Relaxed point defects in Se2ZnMg (P-4m2)

Each is one defect in a periodic cell, named by the atoms that it adds and removes. Nearby atoms may have rearranged, and its site needn't be the most stable one. Unless it was free, the lattice is the bulk crystal's, which may come from another functional.

Se in place of one Mg atom (Mg31Se65Zn32, charge +1, atomic moments summing to 0.6 μB), relaxed in r2SCAN:
128
Lattice="8.1854 8.1854 0 -8.1854 8.1854 0 0 0 23.3498" pbc="T T T"
Se 0.011 8.183 0.001
Se 4.087 8.181 -0.002
Se 0.012 12.282 0.003
Zn 0.002 2.044 1.345
Zn -4.053 10.231 1.348
Zn -4.094 6.146 1.361
Zn 0.006 6.136 1.366
Zn 4.091 6.127 1.359
Zn 0.013 10.232 1.37
Zn 4.065 10.231 1.36
Zn 0.006 14.33 1.365
Se -2.045 6.158 2.75
Se -6.118 10.232 2.728
Se 6.135 10.231 2.738
Se -2.046 14.304 2.748
Se 2.049 6.149 2.762
Se -2.029 10.231 2.764
Se 2.045 10.231 2.773
Se 2.049 14.314 2.763
Zn -2.121 4.104 4.066
Zn 2.191 4.087 4.065
Zn -5.994 8.192 4.065
Zn -2.018 8.193 4.143
Zn 2.061 8.193 4.148
Zn 6.065 8.172 4.065
Zn -2.018 12.27 4.143
Zn 2.059 12.27 4.147
Se 0.024 4.166 5.405
Se 0.024 16.298 5.406
Se -4.08 4.09 5.54
Se -4.061 8.185 5.543
Se 0.017 8.162 5.539
Se 4.107 8.188 5.54
Se -4.061 12.278 5.543
Se 0.017 12.302 5.539
Se -0.399 2.046 6.742
Mg -4.085 6.137 7.076
Mg 4.101 6.141 7.076
Mg 0.018 6.161 7.133
Mg -4.122 10.232 7.077
Mg -0.022 10.232 7.064
Mg 4.048 10.232 7.072
Mg 0.018 14.302 7.133
Se 2.038 2.046 8.637
Se -6.118 6.144 8.616
Se -2.042 6.133 8.611
Se 2.068 6.134 8.616
Se 6.144 6.145 8.611
Se -2.069 10.232 8.596
Se 2.018 10.231 8.604
Se 6.017 10.231 8.749
Mg 2.042 4.1 10.174
Mg -2.034 4.164 10.234
Mg 6.152 8.114 10.234
Mg -6.144 8.177 10.174
Mg -2.046 8.197 10.151
Mg 2.041 8.189 10.154
Mg -2.046 12.267 10.151
Mg 2.042 12.274 10.154
Se 0.015 4.1 11.716
Se -8.171 8.178 11.715
Se -4.087 8.187 11.678
Se -0.003 8.186 11.675
Se 4.078 8.184 11.692
Se -4.087 12.276 11.679
Se -0.003 12.278 11.675
Se 4.077 12.28 11.693
Mg 0.002 2.046 13.247
Mg -4.099 6.146 13.23
Mg 4.086 6.132 13.23
Mg 0.003 6.158 13.24
Mg -4.088 10.231 13.223
Mg -0.002 10.232 13.217
Mg 4.089 10.232 13.233
Mg 0.003 14.306 13.239
Se -2.043 10.232 14.75
Se -2.051 6.142 14.752
Se 2.047 6.142 14.761
Se 6.135 6.136 14.752
Se -6.13 10.232 14.757
Se 2.04 10.232 14.751
Se 6.134 10.232 14.757
Se 2.047 14.322 14.761
Mg -2.049 4.096 16.289
Mg 2.048 4.092 16.292
Mg -6.138 8.185 16.292
Mg -2.046 8.188 16.288
Mg 2.045 8.19 16.291
Mg 6.137 8.182 16.288
Mg -2.046 12.276 16.288
Mg 2.046 12.274 16.291
Se -0.001 0.001 17.819
Se -4.093 4.092 17.821
Se -0.001 4.091 17.819
Se -4.091 8.186 17.821
Se -0.001 8.184 17.821
Se 4.093 8.186 17.82
Se -4.09 12.278 17.821
Se -0.001 12.278 17.821
Zn -0.004 2.046 19.201
Zn -4.089 6.139 19.2
Zn 0.002 6.135 19.2
Zn 4.095 6.139 19.2
Zn -4.084 10.232 19.2
Zn 0.001 10.231 19.201
Zn 4.094 10.231 19.201
Zn 0.002 14.326 19.2
Se -6.136 6.141 20.579
Se -2.043 6.135 20.582
Se 2.049 6.137 20.58
Se 6.142 6.142 20.581
Se -6.136 10.231 20.574
Se -2.04 10.231 20.585
Se 2.048 10.232 20.581
Se 6.138 10.231 20.588
Zn 2.058 4.088 21.943
Zn -6.125 8.189 21.943
Zn -2.024 8.18 21.948
Zn 2.045 8.183 21.947
Zn -2.022 12.282 21.948
Zn 2.045 12.281 21.947
Zn -2.048 4.093 21.956
Zn 6.135 8.184 21.955
Se 0.009 4.095 23.34
Se -8.177 8.182 23.336
Se -4.078 8.184 23.334
Se -4.078 12.276 23.332
Se 4.088 12.281 23.346

Se in place of one Mg atom (Mg31Se65Zn32, charge -1, atomic moments summing to 0.6 μB), loosely relaxed in r2SCAN:
128
Lattice="8.1854 8.1854 0 -8.1854 8.1854 0 0 0 23.3498" pbc="T T T"
Se -0.02 4.106 0.002
Se 4.072 4.106 0.009
Se -4.113 8.196 0.009
Se -0.019 8.194 0.002
Se 4.075 8.194 0.009
Se 8.164 8.193 0.002
Se -0.018 12.291 0.003
Se 4.076 12.293 0.008
Zn -0.018 2.059 1.374
Zn -4.113 6.155 1.391
Zn -0.019 6.152 1.383
Zn 4.072 6.153 1.391
Zn -4.11 10.247 1.385
Zn -0.015 10.245 1.376
Zn 4.078 10.248 1.383
Zn -0.018 14.34 1.386
Se -2.054 2.061 2.757
Se 2.026 2.055 2.756
Se 2.027 6.147 2.769
Se -2.058 6.15 2.766
Se 6.128 6.153 2.766
Se -2.054 10.245 2.757
Se 2.031 10.239 2.756
Se 2.028 14.333 2.77
Zn -2.045 4.104 4.15
Zn 2.03 4.095 4.15
Zn -6.15 8.202 4.149
Zn -2.037 8.204 4.146
Zn 2.038 8.2 4.149
Zn 6.142 8.208 4.147
Zn -2.038 12.29 4.147
Zn 2.033 12.28 4.15
Se -0.006 4.099 5.539
Se -4.092 8.198 5.505
Se 0.001 8.196 5.536
Se 4.094 8.206 5.517
Se 8.181 8.185 5.536
Se -4.095 12.273 5.505
Se -0.001 12.274 5.537
Se 4.092 12.263 5.517
Mg -4.091 6.141 7.021
Mg 4.095 6.141 7.023
Mg 0.003 2.047 7.07
Mg 0.013 6.148 7.084
Mg -4.061 10.234 7.054
Mg 0.01 10.234 7.094
Mg 4.094 10.233 7.085
Mg 0.013 14.32 7.085
Se -6.111 10.229 8.546
Se -2.039 2.042 8.612
Se -6.099 6.119 8.566
Se -2.068 6.172 8.554
Se 2.085 6.158 8.566
Se -2.039 10.228 8.613
Se 2.056 10.228 8.622
Se -2.069 14.285 8.554
Mg -2.093 4.127 10.117
Mg 2.092 4.079 10.113
Mg 6.096 8.145 10.121
Mg -6.096 8.199 10.121
Mg -2.038 8.176 10.164
Mg 2.056 8.17 10.169
Mg -2.042 12.28 10.163
Mg 2.05 12.289 10.167
Se 0.012 15.867 11.447
Se 0.011 4.53 11.458
Se -4.083 8.174 11.689
Se 0.004 8.203 11.697
Se 4.099 8.194 11.702
Se 0.001 12.219 11.695
Se -4.087 12.277 11.689
Se 4.095 12.259 11.698
Se 0.276 2.005 11.999
Mg -4.088 6.127 13.225
Mg 4.097 6.137 13.225
Mg -4.195 10.225 13.246
Mg -0.01 6.213 13.338
Mg -0.011 10.212 13.254
Mg 4.191 10.227 13.302
Mg -0.01 14.202 13.344
Se 1.98 2.036 14.745
Se -2.011 2.042 14.8
Se -6.118 6.121 14.795
Se -2.074 6.136 14.811
Se 2.066 6.138 14.795
Se 6.112 6.128 14.811
Se -2.081 10.225 14.753
Se 2.045 10.224 14.76
Mg -2.063 4.016 16.282
Mg 2.016 4.027 16.26
Mg -6.168 8.233 16.261
Mg -2.076 8.198 16.305
Mg 2.062 8.195 16.305
Mg 6.125 8.25 16.279
Mg -2.077 12.251 16.305
Mg 2.061 12.252 16.306
Se -0.012 4.092 17.837
Se 4.059 4.086 17.835
Se -4.125 8.183 17.836
Se -0.009 8.183 17.826
Se 8.174 8.174 17.838
Se -0.01 12.27 17.826
Se -4.098 4.098 17.858
Se 4.089 8.172 17.856
Zn -0.023 2.041 19.199
Zn -4.12 6.143 19.212
Zn -0.021 6.128 19.201
Zn 4.067 6.127 19.211
Zn -4.123 10.228 19.205
Zn -0.022 10.226 19.207
Zn 4.071 10.227 19.208
Zn -0.021 14.323 19.203
Se 2.023 2.049 20.603
Se -2.064 6.149 20.596
Se 2.023 6.143 20.601
Se 6.122 6.134 20.598
Se -2.069 10.234 20.595
Se 2.025 10.234 20.6
Se 6.121 10.234 20.602
Se 2.022 14.327 20.602
Zn -2.069 4.102 21.966
Zn 2.023 4.098 21.971
Zn -6.163 8.19 21.971
Zn -2.071 8.19 21.971
Zn 2.027 8.189 21.972
Zn 6.114 8.186 21.967
Zn -2.07 12.28 21.973
Zn 2.027 12.283 21.973

Se in place of one Zn atom (Mg32Se65Zn31, charge +2), relaxed in r2SCAN:
128
Lattice="8.1854 8.1854 0 -8.1854 8.1854 0 0 0 23.3498" pbc="T T T"
Zn -4.011 10.232 1.305
Zn 4.007 10.232 1.305
Se -0.003 2.038 1.406
Zn -4.094 6.135 1.374
Zn 4.089 6.136 1.373
Zn -0.002 6.244 1.446
Zn -0.001 10.231 1.375
Zn -0.002 14.21 1.444
Se -2.057 6.16 2.762
Se 2.054 6.156 2.762
Se -2.047 10.232 2.763
Se 2.046 10.23 2.763
Se 6.058 10.225 2.849
Se -2.057 14.298 2.759
Se 2.054 14.299 2.76
Se -6.052 10.226 2.853
Zn -2.03 4.208 4.227
Zn 2.035 4.202 4.227
Zn -6.15 8.065 4.229
Zn 6.152 8.061 4.232
Zn -2.03 8.202 4.168
Zn 2.03 8.198 4.167
Zn -2.031 12.258 4.172
Zn 2.034 12.258 4.17
Se -4.088 8.189 5.527
Se 0.001 8.186 5.539
Se 4.089 8.19 5.526
Se -4.089 12.27 5.528
Se 0.002 12.276 5.54
Se 4.093 12.269 5.526
Se 0.001 4.093 5.56
Se -8.184 8.184 5.562
Mg 0.001 2.047 7.13
Mg -4.09 6.137 7.097
Mg 4.093 6.138 7.097
Mg 0.002 6.157 7.114
Mg -4.095 10.23 7.107
Mg 0.001 10.231 7.099
Mg 4.098 10.23 7.107
Mg 0.001 14.305 7.116
Se -6.132 6.136 8.607
Se -2.049 6.14 8.607
Se 2.053 6.141 8.607
Se 6.134 6.137 8.607
Se -6.134 10.232 8.617
Se -2.046 10.232 8.604
Se 2.048 10.232 8.604
Se 6.136 10.231 8.617
Mg -2.047 4.097 10.165
Mg 2.049 4.097 10.165
Mg -6.136 8.18 10.164
Mg -2.046 8.188 10.158
Mg 2.048 8.188 10.159
Mg 6.138 8.18 10.164
Mg -2.047 12.275 10.159
Mg 2.048 12.275 10.16
Se -4.094 4.093 11.68
Se 0.001 4.094 11.679
Se -8.184 8.184 11.678
Se -4.089 8.185 11.679
Se 0.001 8.186 11.676
Se 4.091 8.185 11.679
Se -4.09 12.278 11.68
Se 0.001 12.278 11.676
Mg 0.001 2.046 13.21
Mg -4.092 6.139 13.211
Mg 0.001 6.141 13.211
Mg 4.093 6.139 13.212
Mg -4.09 10.231 13.211
Mg 0 10.232 13.209
Mg 4.091 10.231 13.211
Mg 0.001 14.323 13.21
Se -2.047 2.048 14.747
Se 2.048 2.047 14.747
Se -6.139 6.139 14.748
Se -2.046 6.14 14.748
Se 2.047 6.14 14.748
Se 6.14 6.139 14.747
Se -2.045 10.232 14.749
Se 2.045 10.232 14.749
Mg -2.05 4.094 16.262
Mg 2.05 4.094 16.262
Mg -6.136 8.186 16.26
Mg -2.045 8.186 16.264
Mg 2.044 8.186 16.264
Mg 6.135 8.186 16.26
Mg -2.045 12.279 16.263
Mg 2.044 12.279 16.264
Se -0.001 0.003 17.806
Se -4.096 4.102 17.816
Se -0.001 4.096 17.808
Se 4.095 4.102 17.817
Se -4.092 8.186 17.815
Se -0.001 8.192 17.815
Se 4.091 8.188 17.815
Se -0.001 12.283 17.815
Zn -0.004 2.049 19.15
Zn -4.102 6.147 19.176
Zn -0.008 6.141 19.158
Zn 4.094 6.148 19.174
Zn -4.068 10.236 19.16
Zn -0.004 10.238 19.173
Zn 4.065 10.238 19.161
Zn -0.004 14.334 19.16
Se -2.052 2.053 20.56
Se 2.048 2.051 20.558
Se -2.045 6.147 20.576
Se 2.035 6.147 20.572
Se -2.044 10.234 20.572
Se 2.039 10.235 20.573
Se -2.039 14.327 20.581
Se 2.032 14.33 20.582
Zn -2.123 4.093 21.893
Zn 2.122 4.094 21.887
Zn -6.051 8.201 21.893
Zn -2.032 8.199 21.926
Zn 2.03 8.199 21.925
Zn 6.048 8.201 21.889
Zn -2.038 12.269 21.926
Zn 2.03 12.271 21.925
Se -0.001 4.237 23.27
Se -4.077 8.177 23.341
Se -0.001 8.2 23.334
Se 4.075 8.179 23.341
Se -4.083 12.285 23.336
Se -0.002 12.262 23.331
Se 4.078 12.284 23.336
Se -0.003 16.24 23.279

Se in place of one Zn atom (Mg32Se65Zn31, charge +1, atomic moments summing to 0.7 μB), relaxed in r2SCAN:
128
Lattice="8.1854 8.1854 0 -8.1854 8.1854 0 0 0 23.3498" pbc="T T T"
Zn -4 10.254 1.316
Zn 3.996 10.252 1.311
Zn -4.095 6.14 1.374
Zn 4.09 6.14 1.375
Zn 0 6.179 1.373
Zn 0.001 10.212 1.373
Zn -0.005 14.195 1.413
Se -0.003 1.609 1.652
Se -6.137 6.143 2.757
Se 6.133 6.138 2.761
Se -2.049 6.163 2.751
Se 2.049 6.167 2.754
Se -2.029 10.236 2.77
Se 2.031 10.241 2.769
Se -5.953 10.247 2.888
Se 5.957 10.24 2.883
Zn -2.044 4.202 4.209
Zn 2.061 4.206 4.212
Zn -6.109 8.127 4.217
Zn 6.111 8.12 4.222
Zn -2.029 8.193 4.158
Zn 2.037 8.2 4.158
Zn -2.03 12.28 4.155
Zn 2.039 12.289 4.153
Se 0.001 0.003 5.535
Se 0.006 4.096 5.543
Se 0.004 8.188 5.542
Se -4.071 12.275 5.547
Se 0.005 12.283 5.538
Se 4.084 12.273 5.541
Se -4.061 8.164 5.561
Se 4.065 8.165 5.564
Mg 0.002 2.045 7.095
Mg -4.084 6.122 7.108
Mg 0.003 6.149 7.094
Mg 4.09 6.124 7.113
Mg -4.089 10.222 7.094
Mg 0.003 10.236 7.087
Mg 4.094 10.224 7.094
Mg 0.003 14.323 7.09
Se -2.044 2.046 8.609
Se -2.037 6.132 8.617
Se 2.042 6.132 8.619
Se -6.137 10.23 8.609
Se -2.042 10.232 8.609
Se 2.047 10.232 8.609
Se -2.04 14.322 8.612
Se 2.048 14.32 8.61
Mg -2.042 4.088 10.159
Mg 2.045 4.087 10.159
Mg -6.136 8.182 10.151
Mg -2.043 8.185 10.151
Mg 2.047 8.186 10.152
Mg 6.141 8.184 10.153
Mg -2.042 12.275 10.154
Mg 2.047 12.275 10.154
Se -4.092 4.091 11.677
Se 0.001 4.089 11.684
Se -8.183 8.183 11.675
Se -4.09 8.184 11.675
Se 0.002 8.185 11.677
Se 4.094 8.185 11.675
Se -4.09 12.277 11.676
Se 0.002 12.276 11.679
Mg 0 2.041 13.21
Mg -4.091 6.139 13.208
Mg 0 6.14 13.211
Mg 4.093 6.138 13.208
Mg -4.091 10.23 13.208
Mg 0.001 10.23 13.21
Mg 4.093 10.23 13.209
Mg 0.001 14.324 13.208
Se -2.046 2.047 14.743
Se 2.047 2.047 14.742
Se -6.138 6.141 14.742
Se -2.046 6.141 14.745
Se 2.047 6.142 14.744
Se 6.139 6.141 14.743
Se -2.046 10.232 14.743
Se 2.047 10.232 14.743
Mg -2.044 4.094 16.267
Mg 2.039 4.094 16.265
Mg -6.139 8.187 16.266
Mg -2.048 8.188 16.27
Mg 2.046 8.188 16.27
Mg 6.138 8.187 16.267
Mg -2.046 12.279 16.266
Mg 2.043 12.28 16.266
Se 0 0.018 17.808
Se -4.094 4.109 17.802
Se -0.002 4.107 17.814
Se 4.089 4.102 17.799
Se -4.097 8.207 17.81
Se -0.001 8.204 17.808
Se 4.094 8.206 17.809
Se -0.002 12.295 17.809
Zn -0.003 2.061 19.182
Zn -4.088 6.158 19.169
Zn -0.008 6.162 19.18
Zn 4.071 6.151 19.161
Zn -4.098 10.256 19.182
Zn -0.004 10.251 19.183
Zn 4.086 10.258 19.179
Zn -0.005 14.347 19.173
Se -2.05 2.075 20.572
Se 2.041 2.073 20.575
Se -6.139 6.145 20.561
Se 6.125 6.14 20.553
Se -2.053 6.16 20.563
Se 2.041 6.156 20.56
Se -2.053 10.246 20.562
Se 2.045 10.242 20.564
Zn -2.047 4.126 21.943
Zn 2.046 4.126 21.943
Zn -6.054 8.208 21.885
Zn -2.036 8.205 21.925
Zn 2.024 8.198 21.924
Zn 6.031 8.204 21.868
Zn -2.052 12.282 21.931
Zn 2.049 12.28 21.93
Se -0.014 16.161 23.213
Se -4.097 4.11 23.326
Se 4.095 4.111 23.326
Se 0 4.204 23.294
Se -4.078 8.191 23.337
Se -0.004 8.198 23.327
Se 4.068 8.189 23.335
Se -0.001 12.232 23.319

Mg in place of one Se atom (Mg33Se63Zn32, charge +2), loosely relaxed in r2SCAN:
128
Lattice="8.1854 8.1854 0 -8.1854 8.1854 0 0 0 23.3498" pbc="T T T"
Se -4.046 8.186 0.028
Se 4.092 8.187 0.029
Mg 6.693 8.181 1.048
Zn 0.083 2.227 1.436
Zn -4.077 6.115 1.392
Zn 4.034 6.081 1.411
Zn 0.002 6.161 1.394
Zn 0.003 10.208 1.393
Zn -4.078 10.257 1.393
Zn 4.039 10.291 1.415
Zn 0.08 14.119 1.465
Se -6.11 6.143 2.783
Se -2.042 6.143 2.766
Se 2.03 6.147 2.783
Se 6.13 6.144 2.793
Se -6.114 10.231 2.776
Se -2.041 10.231 2.765
Se 2.03 10.226 2.783
Se 6.136 10.23 2.79
Zn 2.058 4.111 4.178
Zn -6.154 8.191 4.188
Zn -2.062 8.188 4.174
Zn 2.013 8.187 4.189
Zn 2.061 12.26 4.181
Zn -2.045 4.197 4.257
Zn 6.122 8.191 4.297
Zn -2.045 12.174 4.259
Se 0.016 4.088 5.547
Se -4.106 8.186 5.532
Se -0.022 8.186 5.543
Se 0.016 12.283 5.546
Se 4.087 4.094 5.557
Se -8.18 8.186 5.564
Se 4.058 8.186 5.563
Se 4.089 12.277 5.559
Mg 0.002 2.052 7.12
Mg 0.002 6.145 7.103
Mg 4.09 6.138 7.122
Mg -4.098 6.152 7.106
Mg -4.098 10.22 7.106
Mg 0.002 10.227 7.103
Mg 4.09 10.233 7.122
Mg 0.002 14.32 7.12
Se -2.045 2.046 8.617
Se -6.137 6.14 8.618
Se -2.047 6.14 8.604
Se 2.042 6.139 8.617
Se 6.14 6.139 8.617
Se -6.137 10.231 8.618
Se -2.047 10.231 8.604
Se 2.042 10.232 8.617
Mg -2.047 4.098 10.157
Mg 2.046 4.093 10.163
Mg -6.137 8.185 10.164
Mg -2.045 8.186 10.151
Mg 2.044 8.186 10.162
Mg 6.139 8.185 10.164
Mg -2.047 12.272 10.157
Mg 2.046 12.278 10.163
Se 0 0 11.68
Se -4.091 4.094 11.678
Se -0.002 4.096 11.678
Se -4.087 8.185 11.677
Se -0.004 8.185 11.678
Se 4.091 8.185 11.681
Se -4.091 12.277 11.678
Se -0.002 12.275 11.678
Mg -0.001 2.048 13.202
Mg -4.088 6.14 13.204
Mg -0.003 6.141 13.205
Mg 4.091 6.137 13.205
Mg -4.088 10.231 13.204
Mg -0.003 10.229 13.205
Mg 4.091 10.233 13.205
Mg -0.001 14.323 13.201
Se 2.047 2.046 14.738
Se -2.046 2.051 14.742
Se -6.138 6.139 14.738
Se -2.046 6.143 14.749
Se 2.044 6.14 14.743
Se -2.046 10.228 14.749
Se 2.044 10.23 14.743
Se -2.046 14.32 14.742
Mg 2.039 4.092 16.247
Mg -6.125 8.185 16.243
Mg 6.132 8.185 16.24
Mg 2.039 12.279 16.247
Mg -2.036 4.095 16.254
Mg -2.046 8.185 16.265
Mg 2.037 8.185 16.254
Mg -2.036 12.276 16.254
Se 0.005 4.091 17.818
Se 4.092 4.097 17.79
Se -8.182 8.185 17.784
Se -4.095 8.186 17.818
Se 0 8.186 17.817
Se 4.091 8.186 17.799
Se 0.005 12.28 17.818
Se 4.092 12.274 17.79
Zn 0.002 2.027 19.138
Zn -4.07 6.12 19.148
Zn 4.069 6.136 19.142
Zn 4.069 10.235 19.142
Zn -4.07 10.251 19.148
Zn 0.002 14.344 19.138
Zn -0.007 6.141 19.175
Zn -0.007 10.23 19.175
Se -2.045 2.077 20.545
Se -2.045 14.297 20.546
Se 2.042 2.067 20.567
Se -2.049 6.147 20.574
Se 2.051 6.136 20.573
Se -2.049 10.225 20.574
Se 2.051 10.235 20.573
Se 2.043 14.305 20.567
Zn -5.734 8.186 21.684
Zn 5.975 8.188 21.723
Zn -2.062 4.116 21.939
Zn -2.007 8.186 21.945
Zn 1.992 8.186 21.899
Zn -2.063 12.256 21.939
Zn 2.066 4.111 21.957
Zn 2.068 12.261 21.957
Se -4.086 4.095 23.343
Se -0.002 4.127 23.319
Se 0.018 8.185 23.347
Se -0.002 12.243 23.318
Se -4.087 12.276 23.342

Mg in place of one Se atom (Mg33Se63Zn32, charge +4), relaxed in r2SCAN:
128
Lattice="8.1854 8.1854 0 -8.1854 8.1854 0 0 0 23.3498" pbc="T T T"
Se -4.038 8.186 0.013
Zn 3.965 5.995 1.38
Zn -4.066 6.131 1.376
Zn 0.01 6.183 1.378
Mg 6.124 8.188 1.355
Zn -4.068 10.242 1.375
Zn 0.01 10.187 1.377
Zn 3.963 10.379 1.379
Zn 0.086 2.68 1.764
Zn 0.09 13.689 1.761
Se 2.026 6.141 2.793
Se -6.085 6.157 2.807
Se -2.034 6.164 2.754
Se 6.149 6.16 2.766
Se -6.088 10.214 2.806
Se -2.034 10.21 2.752
Se 2.026 10.231 2.793
Se 6.146 10.214 2.77
Zn 2.09 4.105 4.217
Zn -2.032 8.189 4.2
Zn 2.023 8.185 4.215
Zn 2.091 12.266 4.217
Zn -6.134 8.186 4.275
Zn -2.037 4.381 4.387
Zn 6.174 8.185 4.444
Zn -2.035 11.99 4.386
Se -4.072 8.186 5.548
Se -4.085 4.085 5.581
Se 0.037 4.09 5.556
Se 4.102 4.101 5.58
Se -8.14 8.186 5.63
Se -0.002 8.186 5.551
Se 4.069 8.186 5.571
Se 0.037 12.283 5.556
Mg 0.021 6.155 7.143
Mg 0.021 10.218 7.142
Mg 0.006 2.073 7.184
Mg 4.104 6.145 7.171
Mg -4.094 6.158 7.151
Mg -4.093 10.214 7.151
Mg 4.104 10.226 7.172
Mg 0.005 14.299 7.184
Se -2.041 2.047 8.638
Se -6.128 6.135 8.632
Se -2.035 6.136 8.605
Se 2.054 6.138 8.626
Se -6.127 10.236 8.632
Se -2.035 10.235 8.605
Se 2.054 10.233 8.626
Se -2.042 14.323 8.638
Mg -2.043 4.106 10.182
Mg 2.053 4.096 10.187
Mg -6.129 8.186 10.182
Mg -2.038 8.186 10.161
Mg 2.05 8.186 10.18
Mg 6.145 8.185 10.193
Mg -2.043 12.265 10.181
Mg 2.053 12.275 10.187
Se -4.086 4.095 11.683
Se 0.003 4.098 11.681
Se -8.174 8.185 11.679
Se -4.078 8.185 11.672
Se 0.001 8.185 11.671
Se 4.094 8.185 11.682
Se -4.086 12.276 11.683
Se 0.003 12.272 11.681
Mg 0.007 2.047 13.192
Mg -4.08 6.143 13.196
Mg 0.006 6.146 13.198
Mg 4.094 6.138 13.198
Mg -4.08 10.227 13.196
Mg 0.005 10.224 13.198
Mg 4.094 10.233 13.198
Mg 0.007 14.323 13.192
Se -2.04 2.045 14.728
Se -6.131 6.142 14.726
Se -2.037 6.148 14.738
Se 2.05 6.146 14.739
Se -6.131 10.228 14.726
Se -2.037 10.223 14.738
Se 2.05 10.225 14.74
Se -2.04 14.325 14.728
Mg -2.028 4.093 16.207
Mg 2.045 4.089 16.207
Mg -6.114 8.185 16.212
Mg -2.03 8.185 16.239
Mg 2.045 8.185 16.237
Mg 6.138 8.185 16.208
Mg -2.028 12.278 16.207
Mg 2.045 12.282 16.207
Se -4.084 4.109 17.759
Se 0.008 4.088 17.787
Se -8.176 8.185 17.765
Se -4.086 8.185 17.8
Se 0.009 8.185 17.817
Se 4.107 8.185 17.802
Se -4.084 12.261 17.759
Se 0.007 12.283 17.787
Zn 0.029 2.029 19.073
Zn -4.063 6.129 19.108
Zn -0.009 6.122 19.124
Zn 4.086 6.102 19.073
Zn -4.063 10.242 19.108
Zn -0.009 10.249 19.124
Zn 4.087 10.268 19.072
Zn 0.028 14.342 19.073
Se -2.025 2.095 20.524
Se 2.043 2.066 20.541
Se 2.066 6.115 20.53
Se 2.066 10.256 20.53
Se -2.025 14.275 20.525
Se 2.043 14.304 20.54
Se -2.043 6.147 20.553
Se -2.043 10.224 20.553
Zn 5.58 8.185 21.4
Zn -5.621 8.185 21.573
Zn 1.823 8.186 21.726
Zn -2.072 4.135 21.907
Zn 2.082 4.097 21.91
Zn -2.011 8.185 21.908
Zn -2.072 12.236 21.907
Zn 2.082 12.274 21.909
Se -4.087 4.13 23.315
Se 0.006 4.164 23.287
Se 0.009 8.185 23.331
Se 4.052 8.186 23.338
Se -4.087 12.243 23.315
Se 0.007 12.205 23.285

Mg in place of one Se atom (Mg33Se63Zn32, charge -2), relaxed in r2SCAN:
128
Lattice="8.1854 8.1854 0 -8.1854 8.1854 0 0 0 23.3498" pbc="T T T"
Se -4.128 8.186 0.072
Zn 0.724 14.276 0.645
Zn 0.718 2.102 0.66
Mg 7.261 8.185 1.044
Zn -4.055 6.141 1.419
Zn 0.013 6.189 1.406
Zn 4.081 6.178 1.357
Zn -4.054 10.231 1.419
Zn 0.012 10.185 1.405
Zn 4.082 10.194 1.357
Se 6.179 6.22 2.681
Se 6.18 10.154 2.681
Se -2.007 6.118 2.806
Se 2.053 6.147 2.796
Se 2.053 10.226 2.795
Se -2.007 10.255 2.806
Se 2.126 2.125 2.857
Se -6.062 6.064 2.853
Zn -1.965 4.02 4.089
Zn -6.102 8.185 4.094
Zn -2.037 8.187 4.148
Zn 2.048 8.187 4.146
Zn -1.964 12.354 4.088
Zn 2.127 4.129 4.205
Zn 6.069 8.187 4.157
Zn 2.125 12.245 4.202
Se -8.183 8.186 5.515
Se -3.99 4.046 5.566
Se 0.037 4.083 5.56
Se -4.076 8.186 5.556
Se 0.006 8.186 5.567
Se 4.069 8.186 5.592
Se -3.987 12.326 5.567
Se 0.036 12.289 5.56
Mg -4.065 6.121 7.044
Mg -4.065 10.251 7.045
Mg 0.018 2.024 7.052
Mg 0.007 6.13 7.069
Mg 4.118 6.148 7.107
Mg 0.006 10.242 7.069
Mg 4.117 10.224 7.106
Mg 0.019 14.347 7.052
Se -2.014 2.037 8.634
Se -6.116 6.138 8.6
Se -2.037 6.137 8.621
Se 2.051 6.137 8.628
Se -6.117 10.233 8.601
Se -2.037 10.234 8.621
Se 2.051 10.235 8.628
Se -2.013 14.334 8.634
Mg -2.046 4.092 10.149
Mg 2.042 4.084 10.144
Mg -6.13 8.186 10.127
Mg -2.05 8.186 10.143
Mg -2.046 12.279 10.148
Mg 2.042 12.288 10.144
Mg 2.042 8.186 10.153
Mg 6.15 8.186 10.166
Se -0.002 4.093 11.681
Se 4.088 4.093 11.678
Se -8.169 8.185 11.681
Se -4.096 8.186 11.675
Se -0.008 8.185 11.681
Se 4.091 8.186 11.682
Se -0.002 12.277 11.681
Se 4.088 12.278 11.678
Mg -0.015 2.047 13.221
Mg -4.115 6.141 13.22
Mg -0.022 6.14 13.223
Mg 4.077 6.138 13.224
Mg -4.115 10.23 13.22
Mg -0.022 10.231 13.223
Mg 4.077 10.233 13.224
Mg -0.016 14.324 13.221
Se 2.024 2.041 14.738
Se -2.071 6.141 14.738
Se 2.025 6.138 14.735
Se 6.124 6.136 14.739
Se -2.072 10.229 14.738
Se 2.025 10.232 14.735
Se 6.124 10.233 14.738
Se 2.024 14.33 14.738
Mg -2.09 4.096 16.3
Mg 2.003 4.09 16.291
Mg -6.185 8.185 16.311
Mg -2.108 8.185 16.302
Mg 2.016 8.185 16.291
Mg 6.145 8.185 16.299
Mg -2.091 12.273 16.3
Mg 2.003 12.28 16.291
Se -0.041 4.088 17.797
Se 4.041 4.064 17.79
Se -4.146 8.185 17.812
Se -0.045 8.185 17.782
Se 4.078 8.182 17.767
Se 8.161 8.185 17.831
Se -0.042 12.281 17.795
Se 4.042 12.301 17.79
Zn -0.057 6.134 19.198
Zn 4.09 6.129 19.176
Zn -0.056 10.236 19.198
Zn 4.09 10.234 19.175
Zn 0.008 2.063 19.27
Zn -4.23 6.146 19.257
Zn -4.232 10.22 19.259
Zn 0.009 14.306 19.269
Se 2.021 6.178 20.506
Se 2.022 10.191 20.506
Se -2.113 6.153 20.551
Se 6.091 6.151 20.559
Se -2.113 10.218 20.55
Se 6.091 10.22 20.56
Se 1.982 1.993 20.671
Se 1.984 14.375 20.667
Zn 2.043 4.123 21.849
Zn 2.043 12.247 21.847
Zn -2.095 4.082 21.92
Zn -2.094 12.289 21.92
Zn -2.161 8.186 21.978
Zn 1.905 8.184 21.957
Zn 6.215 8.185 22.105
Zn -6.705 8.195 23.092
Se -0.011 12.093 23.25
Se 4.068 4.102 23.344
Se -0.011 4.281 23.251
Se -0.107 8.187 23.347
Se 3.905 8.186 23.302
Se 4.067 12.27 23.343
